Relaxed surfaces of Bi2SbTe2 (C2/m)

Miller indices refer to the conventional cell with roughly a = 11.8 Å, b = 4.4 Å, c = 13.9 Å, beta = 112.7°. A slab's termination, or an adsorbate's site, needn't be the most stable one. Unless it was free, the lattice is the bulk crystal's, which may come from another functional.

A (20-1) slab (12 Bi, 6 Sb and 12 Te atoms), relaxed in r2SCAN+D4:
30
Lattice="4.4212 0 0 2.2106 12.8283 0 0 0 29.8372" pbc="T T F"
Te 4.421 5.376 7.279
Bi 2.211 2.222 7.395
Sb 4.421 0.19 7.477
Bi 2.211 7.737 7.598
Te 4.421 9.929 7.611
Bi 4.421 5.121 10.132
Te 2.211 2.916 10.191
Sb 2.211 12.619 10.267
Te 2.211 7.474 10.453
Bi 4.421 10.616 10.475
Bi 4.421 1.777 13.275
Te 2.211 5.021 13.343
Sb 4.421 12.606 13.51
Bi 4.421 7.391 13.632
Te 2.211 9.564 13.698
Te 4.421 2.497 16.14
Bi 2.211 4.67 16.206
Sb 4.421 12.283 16.327
Te 4.421 7.04 16.494
Bi 2.211 10.284 16.563
Bi 2.211 1.445 19.362
Te 4.421 4.587 19.385
Te 4.421 9.145 19.647
Sb 2.211 12.27 19.57
Bi 2.211 6.94 19.706
Te 2.211 2.132 22.226
Bi 4.421 4.323 22.239
Bi 4.421 9.839 22.442
Sb 2.211 11.871 22.361
Te 2.211 6.685 22.558

A (111) slab (12 Bi, 6 Sb and 12 Te atoms), relaxed in r2SCAN+D4 with the first 10 atoms held:
30
Lattice="6.442 0 0 3.0399 14.1176 0 0 0 24.8548" pbc="T T F"
Bi 4.012 8.116 10.996
Sb 7.777 10.499 11.025
Te 3.145 4.353 11.494
Te 6.66 6.909 11.502
Bi 2.487 1.301 12.405
Bi 5.851 4.066 12.45
Te 5.193 1.013 13.361
Te 4.718 12.575 13.353
Sb 3.601 8.986 13.83
Bi 7.366 11.369 13.859
Sb 8.863 12.346 7.281
Te 8.435 9.585 7.373
Bi 4.738 10.495 7.389
Te 4.314 6.225 7.764
Bi 3.605 3.495 8.748
Bi 7.032 5.808 8.728
Te 6.561 2.994 9.331
Te 3.175 0.307 9.653
Bi 8.843 13.116 10.168
Sb 5 10.831 10.317
Sb 6.378 8.653 14.538
Bi 2.536 6.368 14.686
Te 5.163 5.06 15.202
Te 1.778 2.373 15.523
Bi 4.733 1.872 16.107
Bi 4.346 13.676 16.127
Te 7.064 13.259 17.091
Bi 6.64 8.989 17.466
Te 2.943 9.899 17.482
Sb 2.515 7.138 17.574

A (314) slab (24 Bi, 12 Sb and 24 Te atoms), relaxed in r2SCAN+D4:
60
Lattice="8.9774 0 0 0.5567 20.327 0 0 0 26.159" pbc="T T F"
Sb 5.818 14.581 7.288
Bi 8.25 4.48 7.443
Bi 5.804 11.708 7.955
Te 0.962 6.765 8.059
Te 1.141 2.446 8.246
Sb 3.199 15.22 8.185
Te 4.018 19 8.307
Te 8.549 10.966 8.615
Bi 4.733 1.269 9.035
Bi 5.412 16.6 9.526
Bi 2.834 5.123 9.56
Bi 2.661 9.532 9.773
Te 6.634 4.212 9.851
Sb 8.76 13.38 10.038
Te 4.631 7.438 10.105
Te 7.504 20.2 10.348
Te 0.634 16.751 10.467
Sb 4.469 11.753 10.574
Bi 2.498 14.298 10.916
Bi 2.203 19.31 10.885
Bi 8.655 2.407 11.043
Bi 8.353 7.36 11.419
Te 3.356 1.772 11.546
Te 1.231 5.104 12.028
Sb 6.365 10.303 12.09
Sb 1.223 9.517 12.364
Te 6.229 14.715 12.438
Te 4.229 17.943 12.555
Bi 8.189 12.517 12.824
Bi 7.932 17.309 13.016
Bi 5.408 0.199 13.143
Bi 5.151 4.991 13.335
Te 0.69 19.891 13.604
Te 7.111 2.793 13.721
Sb 3.139 7.991 13.795
Sb 6.975 7.205 14.069
Te 3.132 12.404 14.131
Te 1.007 15.736 14.613
Bi 4.987 10.148 14.741
Bi 4.685 15.1 15.116
Bi 1.864 3.21 15.243
Bi 2.717 18.525 15.274
Sb 8.871 5.755 15.585
Te 3.728 0.757 15.692
Te 6.392 17.635 15.811
Sb 4.58 4.127 16.121
Te 8.709 10.07 16.054
Te 6.706 13.295 16.308
Bi 1.702 7.976 16.386
Bi 7.928 0.907 16.633
Bi 1.528 12.385 16.599
Bi 8.607 16.239 17.124
Te 4.791 6.541 17.544
Te 3.221 15.062 17.913
Te 0.901 18.835 17.852
Sb 1.163 2.288 17.974
Te 3.401 10.743 18.1
Bi 7.536 5.799 18.204
Bi 5.09 13.028 18.716
Sb 7.522 2.926 18.871

A (20-3) slab (20 Bi, 10 Sb and 20 Te atoms), relaxed in r2SCAN+D4:
50
Lattice="4.4212 0 0 -2.2106 18.1854 0 0 0 35.1945" pbc="T T F"
Te 2.211 9.117 7.035
Te 0 5.355 7.501
Sb 0 1.114 8.288
Bi 0 10.574 8.691
Bi 2.211 6.847 8.865
Bi 2.211 2.768 9.498
Bi 0 15.373 9.704
Te 2.211 12.483 10.145
Sb 2.211 17.292 10.297
Te 0 8.698 10.843
Te 0 5.037 11.544
Te 2.211 1.388 12.1
Bi 2.211 11.084 12.673
Sb 0 15.063 12.653
Bi 2.211 6.724 13.176
Bi 0 3.016 13.59
Bi 2.211 16.845 13.629
Sb 0 12.599 14.053
Te 0 8.322 14.695
Te 2.211 4.656 15.234
Te 2.211 0.747 15.796
Te 2.211 15.204 16.142
Sb 2.211 10.655 16.664
Bi 0 6.933 17.288
Bi 0 2.437 17.516
Bi 0 16.745 17.679
Bi 0 12.248 17.907
Sb 2.211 8.526 18.531
Te 2.211 3.977 19.053
Te 0 0.249 19.399
Te 2.211 14.526 19.96
Te 0 10.86 20.5
Sb 0 6.582 21.141
Bi 2.211 2.337 21.565
Bi 0 16.165 21.604
Bi 2.211 12.457 22.019
Sb 0 4.118 22.542
Bi 2.211 8.097 22.521
Te 2.211 17.794 23.095
Te 0 14.144 23.651
Te 0 10.484 24.352
Sb 2.211 1.889 24.898
Te 2.211 6.699 25.049
Bi 0 3.808 25.491
Bi 2.211 16.413 25.697
Bi 2.211 12.334 26.329
Bi 0 8.608 26.504
Sb 0 18.068 26.907
Te 0 13.826 27.694
Te 2.211 10.064 28.159

A (11-3) slab (16 Bi, 8 Sb and 16 Te atoms), relaxed in r2SCAN+D4:
40
Lattice="6.442 0 0 -3.0287 16.6602 0 0 0 25.5064" pbc="T T F"
Te -1.794 14.574 7.328
Te -0.361 4.112 7.563
Bi 0.526 0.762 7.716
Bi -1.214 7.944 8
Sb -1.365 10.847 7.97
Sb 1.354 11.716 8.013
Te 3.206 1.699 8.089
Bi 2.307 4.6 8.422
Te 1.656 7.904 8.497
Bi 0.797 14.565 8.655
Bi 3.184 10.942 10.31
Te 6.189 0.693 10.585
Bi 5.451 3.679 10.69
Te 4.675 6.959 10.841
Sb 3.484 13.809 10.92
Te 1.744 4.416 11.332
Bi 0.967 7.853 11.447
Sb -0.198 14.299 11.445
Bi 2.485 0.587 11.833
Te 0.037 10.633 11.803
Te 4.893 3.37 13.703
Bi 2.445 13.415 13.673
Bi 3.964 6.15 14.059
Sb 2.1 16.364 14.061
Te 3.187 9.587 14.175
Sb 1.447 0.194 14.587
Te 0.255 7.044 14.665
Bi -0.52 10.324 14.816
Te -1.258 13.31 14.921
Bi 1.746 3.061 15.196
Bi 1.105 16.098 16.852
Te 3.274 6.099 17.009
Bi 2.623 9.403 17.084
Te 1.725 12.304 17.417
Sb 3.576 2.287 17.494
Sb -0.147 3.156 17.536
Bi -0.297 6.058 17.506
Bi -2.038 13.241 17.79
Te -1.15 9.891 17.944
Te -2.746 16.089 18.178

A (31-4) slab (20 Bi, 10 Sb and 20 Te atoms), relaxed in r2SCAN+D4:
50
Lattice="8.9774 0 0 1.3607 15.1235 0 0 0 27.0932" pbc="T T F"
Te 0.978 4.992 7.446
Te 5.528 14.544 7.578
Bi 2.645 1.93 7.732
Bi 8.091 8.261 7.815
Sb 6.742 10.955 7.893
Te 4.571 3.39 9.268
Bi 2.852 5.994 9.375
Te 1.423 8.951 9.406
Sb 8.517 12.159 9.722
Bi 8.207 3.99 9.83
Bi 7.318 14.89 9.847
Te 0.802 1.255 9.973
Te 6.637 6.858 10.001
Bi 4.887 10.211 10.098
Sb 3.538 12.861 10.235
Te 1.198 5.157 11.719
Bi 8.729 7.983 11.909
Te 7.079 10.743 12.042
Sb 5.402 14.107 11.973
Bi 2.779 1.666 12.172
Te 6.642 2.941 12.375
Bi 1.835 11.812 12.455
Bi 4.964 5.483 12.614
Sb 9.388 14.406 12.773
Te 3.319 8.32 12.86
Te 7.019 6.804 14.234
Sb 0.95 0.718 14.32
Bi 5.374 9.64 14.48
Bi 8.503 3.312 14.638
Te 3.696 12.182 14.719
Bi 7.559 13.457 14.922
Sb 4.936 1.016 15.12
Te 3.259 4.38 15.051
Bi 1.609 7.141 15.184
Te 9.14 9.967 15.374
Sb 6.8 2.263 16.858
Bi 5.451 4.912 16.995
Te 3.701 8.265 17.092
Te 9.536 13.869 17.12
Bi 3.02 0.233 17.246
Bi 2.131 11.133 17.263
Sb 1.821 2.965 17.371
Te 8.915 6.173 17.687
Bi 7.486 9.13 17.718
Te 5.767 11.733 17.825
Sb 3.596 4.168 19.2
Bi 2.247 6.863 19.278
Bi 7.693 13.193 19.361
Te 4.81 0.579 19.515
Te 9.36 10.131 19.647

A (114) slab (20 Bi, 10 Sb and 20 Te atoms), relaxed in r2SCAN+D4 with the first 18 atoms held:
50
Lattice="6.442 0 0 1.1493 22.4224 0 0 0 26.0271" pbc="T T F"
Sb 1.335 5.031 10.998
Bi 5.483 17.77 11.359
Bi 2.441 7.764 11.513
Te 6.235 9.062 11.684
Te 6.292 20.703 11.972
Bi 3.644 22.001 12.143
Bi 7.044 11.995 12.297
Sb 3.601 2.311 12.658
Te 3.308 11.265 12.979
Te 1.26 15.091 13.048
Sb 6.26 1.622 13.369
Bi 3.966 14.361 13.73
Bi 0.924 4.355 13.884
Te 4.718 5.652 14.055
Te 4.775 17.294 14.343
Bi 2.127 18.592 14.514
Bi 5.527 8.586 14.668
Sb 3.233 21.324 15.029
Te 3.178 6.668 6.951
Sb 6.699 9.076 7.324
Bi 5.951 6.207 7.647
Bi 3.445 19.268 7.985
Te 6.099 18.166 8.309
Te 4.237 22.045 8.304
Sb 2.748 8.816 8.673
Bi 5.242 10.963 9.034
Bi 6.945 21.376 9.15
Te 0.2 1.771 9.434
Te 1.522 12.359 9.393
Bi 4.041 3.034 9.798
Bi 1.777 15.34 10.167
Sb 5.116 5.768 10.422
Te 4.644 14.758 10.651
Te 2.687 18.551 10.746
Te 1.881 7.804 15.281
Te 6.367 11.598 15.376
Sb 5.894 20.588 15.605
Bi 2.791 11.016 15.86
Bi 5.82 0.9 16.229
Te 3.218 2.162 16.593
Te 3.046 13.997 16.634
Bi 4.065 4.98 16.877
Bi 5.768 15.392 16.994
Sb 1.82 17.54 17.355
Te 0.332 4.311 17.724
Te 4.911 8.19 17.718
Bi 1.123 7.088 18.042
Bi 5.059 20.149 18.38
Sb 4.312 17.28 18.703
Te 1.39 19.688 19.076

A (310) slab (16 Bi, 8 Sb and 16 Te atoms), relaxed in r2SCAN+D4:
40
Lattice="8.9774 0 0 -3.53 13.3743 0 0 0 27.1361" pbc="T T F"
Bi -0.641 5.047 7.362
Te 6.955 2.526 7.784
Sb 1.141 13.055 8.559
Bi -0.526 10.635 9.041
Te 6.737 6.843 9.148
Te 1.456 4.676 9.216
Bi 4.999 4.209 10.036
Bi 8.331 1.651 10.225
Te 1.421 9.018 10.415
Sb 3.125 12.532 10.469
Te 3.417 1.566 10.677
Bi -0.135 6.606 11.178
Sb -2.082 11.934 11.213
Bi 5.057 9.656 11.675
Te 3.519 5.985 11.958
Te 7.002 3.619 12.065
Bi 5.176 0.322 12.773
Bi 1.825 3.312 12.854
Sb -0.163 11.394 13.209
Te -1.996 8.086 13.28
Te 0.09 0.978 13.856
Sb 3.705 11.045 13.927
Bi 5.247 5.752 14.282
Bi 1.896 8.742 14.363
Te 0.07 5.445 15.071
Te 3.553 3.079 15.178
Bi -1.515 12.782 15.461
Sb 5.624 10.505 15.923
Bi 7.207 2.458 15.958
Te 3.655 7.498 16.459
Te 5.651 0.046 16.721
Sb 0.417 9.906 16.667
Bi -1.259 7.413 16.911
Bi 2.073 4.855 17.1
Te 5.616 4.388 17.92
Te 0.335 2.221 17.988
Bi 4.068 11.803 18.095
Sb 2.401 9.384 18.577
Te 0.117 6.539 19.353
Bi 7.713 4.017 19.774

A (110) slab (12 Bi, 6 Sb and 12 Te atoms), relaxed in r2SCAN+D4 with the first 10 atoms held:
30
Lattice="6.442 0 0 1.5227 12.928 0 0 0 26.0348" pbc="T T F"
Bi 4.004 4.557 11.342
Sb 7.777 12.377 11.455
Bi 4.012 10.089 12.122
Te 6.71 4.561 12.341
Te 6.66 9.082 12.957
Te 3.195 2.114 13.077
Te 3.145 6.635 13.694
Bi 5.843 1.107 13.913
Sb 3.601 11.747 14.579
Bi 5.851 6.639 14.692
Sb 2.441 12.805 7.386
Bi 5.347 5.197 7.533
Bi 4.819 11.137 7.987
Te 1.709 5.196 8.19
Te 2.11 10.178 8.34
Te 4.687 2.695 8.961
Te 4.789 7.186 9.595
Bi 0.983 1.623 9.831
Sb 5.009 12.453 10.633
Bi 1.135 6.92 10.663
Bi 2.279 4.276 15.371
Sb 6.369 11.671 15.401
Bi 2.431 9.573 16.204
Te 5.067 4.01 16.44
Te 5.168 8.501 17.074
Te 1.304 1.018 17.695
Te 1.704 6 17.845
Bi 5.037 0.059 18.048
Bi 4.508 5.999 18.502
Sb 2.495 11.319 18.648

A (31-6) slab (24 Bi, 12 Sb and 24 Te atoms), relaxed in r2SCAN+D4 with the first 22 atoms held:
60
Lattice="8.9774 0 0 3.806 18.979 0 0 0 26.6493" pbc="T T F"
Te 5.791 12.181 11.25
Te 3.726 8.998 11.379
Sb 4.757 1.364 11.684
Te 6.136 16.447 12.004
Bi 9.947 17.703 11.959
Bi 7.496 9.531 12.059
Te 9.093 6.932 12.635
Bi 7.733 13.848 12.58
Bi 5.282 5.675 12.68
Sb 6.665 3.036 12.955
Te 11.502 14.381 13.26
Te 9.438 11.198 13.389
Sb 1.491 3.564 13.695
Bi 2.875 0.924 13.969
Te 11.847 18.647 14.014
Bi 4.23 11.731 14.069
Te 5.827 9.132 14.645
Bi 4.467 16.048 14.591
Bi 2.016 7.875 14.69
Sb 3.399 5.235 14.965
Te 8.236 16.581 15.271
Te 6.172 13.398 15.399
Te 3.261 7.674 7.257
Te 3.763 12.019 7.943
Sb 5.84 15.823 7.932
Bi 5.077 4.98 8.31
Te 6.675 2.457 8.542
Bi 6.656 13.06 8.49
Bi 5.099 9.249 8.734
Sb 8.052 17.407 8.731
Bi 3.138 1.065 9.144
Te 9.067 10.002 9.218
Te 7.026 6.728 9.446
Sb 11.74 18.143 9.642
Bi 1.666 7.444 9.935
Te 9.263 14.236 9.982
Bi 4.007 15.502 10.249
Bi 10.98 11.784 10.463
Bi 8.476 3.411 10.6
Te 3.303 4.708 10.685
Sb 0.849 0.763 11.031
Sb 7.308 5.837 15.619
Te 4.853 1.891 15.964
Bi 8.658 3.189 16.049
Bi 9.96 13.794 16.187
Bi 7.955 10.076 16.4
Te 2.7 11.342 16.667
Bi 10.297 18.134 16.714
Sb 9.2 7.435 17.007
Te 4.936 18.851 17.204
Te 11.873 15.576 17.431
Bi 5.018 5.535 17.505
Sb 3.911 8.172 17.919
Bi 6.864 16.33 17.916
Te 1.482 4.142 18.107
Bi 5.306 12.519 18.16
Bi 3.079 1.62 18.339
Sb 6.123 9.755 18.718
Te 8.199 13.56 18.706
Te 8.701 17.904 19.392

A (023) slab (24 Bi, 12 Sb and 24 Te atoms), relaxed in r2SCAN+D4 with the first 22 atoms held:
60
Lattice="12.1017 0 0 0.8136 14.4182 0 0 0 26.9967" pbc="T T F"
Bi 4.266 2.222 11.51
Bi 1.785 6.929 11.561
Te 7.085 1.439 11.915
Bi 11.122 10.663 12.117
Te 1.9 10.789 12.051
Sb 7.466 5.168 12.473
Sb 4.636 5 12.561
Bi 1.794 13.923 12.917
Te 11.015 13.797 12.983
Te 5.017 8.728 13.119
Bi 10.316 3.239 13.473
Bi 7.836 7.946 13.524
Te 1.034 2.456 13.878
Te 7.951 11.806 14.014
Bi 5.071 11.68 14.08
Sb 1.415 6.185 14.436
Sb 10.686 6.016 14.523
Te 4.15 0.395 14.946
Bi 7.031 0.522 14.88
Te 11.068 9.745 15.082
Bi 4.266 4.255 15.436
Bi 1.785 8.963 15.487
Te 10.827 5.536 7.271
Bi 1.604 5.422 7.695
Te 1.754 8.323 8.134
Sb 7.616 3.378 8.158
Bi 10.973 8.357 8.368
Sb 4.779 3.217 8.709
Te 4.87 6.006 8.948
Te 11.111 11.593 9.089
Bi 1.857 12.033 9.317
Bi 7.878 5.917 9.64
Bi 9.334 1.613 9.803
Te 7.899 9.712 10.038
Te 0.866 0.424 10.079
Bi 5.018 9.742 10.334
Sb 1.417 4.216 10.449
Sb 10.598 4.148 10.644
Te 5.107 12.637 10.878
Bi 8.09 12.498 11.134
Te 10.995 7.692 11.261
Te 7.158 3.493 15.735
Bi 10.876 13.105 15.863
Te 1.757 12.966 16.118
Sb 7.554 7.036 16.353
Sb 4.634 6.969 16.548
Bi 1.033 1.443 16.662
Te 5.184 10.761 16.918
Te 10.254 1.472 16.959
Bi 8.818 9.572 17.194
Bi 10.274 5.268 17.357
Bi 5.007 13.57 17.68
Te 7.855 14.01 17.908
Te 1.181 5.179 18.049
Sb 1.272 7.967 18.288
Bi 7.179 2.828 18.628
Sb 10.536 7.807 18.839
Te 4.297 2.861 18.862
Bi 4.447 5.762 19.302
Te 7.326 5.649 19.726

A (023) slab (36 Bi, 18 Sb and 36 Te atoms), relaxed in r2SCAN+D4 with the first 22 atoms held:
90
Lattice="12.1017 0 0 0.8136 14.4182 0 0 0 32.8854" pbc="T T F"
Sb 1.415 6.185 14.436
Sb 10.686 6.016 14.523
Te 4.15 0.395 14.946
Bi 7.031 0.522 14.88
Te 11.068 9.745 15.082
Bi 4.266 4.255 15.436
Bi 1.785 8.963 15.487
Te 7.085 3.473 15.841
Bi 11.122 12.696 16.042
Te 1.9 12.823 15.977
Sb 7.466 7.202 16.399
Sb 4.636 7.033 16.486
Bi 0.98 1.539 16.843
Te 10.201 1.412 16.909
Te 5.017 10.762 17.044
Bi 10.316 5.272 17.399
Bi 7.836 9.98 17.45
Te 1.034 4.49 17.804
Te 7.951 13.84 17.94
Bi 5.071 13.713 18.005
Sb 10.686 8.05 18.449
Sb 1.415 8.219 18.362
Te 10.879 5.481 7.242
Bi 1.627 5.405 7.699
Sb 7.681 3.324 8.203
Te 1.745 8.298 8.184
Bi 10.958 8.306 8.4
Sb 4.826 3.415 8.617
Te 5 6.196 8.935
Te 10.995 11.532 9.021
Bi 1.72 12.068 9.293
Bi 7.976 5.859 9.7
Te 0.745 0.485 9.959
Bi 9.235 1.508 10.008
Te 7.815 9.591 10.094
Sb 1.381 4.236 10.473
Bi 4.936 9.604 10.456
Sb 10.539 4.086 10.751
Te 5.007 12.532 10.96
Bi 7.982 12.414 11.183
Bi 4.041 2.522 11.345
Te 11.023 7.638 11.285
Bi 1.847 6.945 11.592
Te 6.856 1.269 11.844
Te 1.853 10.846 11.966
Bi 10.98 10.686 12.098
Sb 7.46 5.096 12.524
Sb 4.601 5.124 12.595
Bi 1.8 14.093 12.865
Te 11.008 13.742 13.025
Te 4.987 8.714 13.254
Bi 7.895 7.881 13.52
Bi 10.25 3.25 13.585
Te 1.018 2.513 13.868
Te 7.829 11.757 14.054
Bi 4.869 11.743 14.163
Bi 7.232 2.492 18.723
Te 4.273 2.478 18.831
Te 11.084 11.721 19.018
Bi 1.852 10.985 19.3
Bi 4.206 6.354 19.365
Te 7.114 5.521 19.632
Te 1.093 0.492 19.86
Bi 10.302 0.142 20.021
Sb 7.5 9.111 20.29
Sb 4.641 9.139 20.361
Bi 1.122 3.549 20.788
Te 10.248 3.389 20.919
Te 5.246 12.966 21.041
Bi 10.255 7.29 21.293
Bi 8.061 11.713 21.54
Te 1.079 6.597 21.601
Bi 4.12 1.821 21.703
Te 7.095 1.703 21.926
Sb 1.563 10.149 22.135
Bi 7.166 4.631 22.43
Sb 10.721 9.999 22.413
Te 4.286 4.644 22.791
Bi 2.867 12.727 22.878
Te 11.357 13.75 22.927
Bi 4.126 8.375 23.186
Bi 10.381 2.167 23.593
Te 1.107 2.703 23.865
Te 7.102 8.039 23.95
Sb 7.276 10.819 24.268
Bi 1.143 5.929 24.486
Te 10.357 5.937 24.701
Sb 4.421 10.911 24.682
Bi 10.475 8.83 25.186
Te 1.223 8.754 25.644
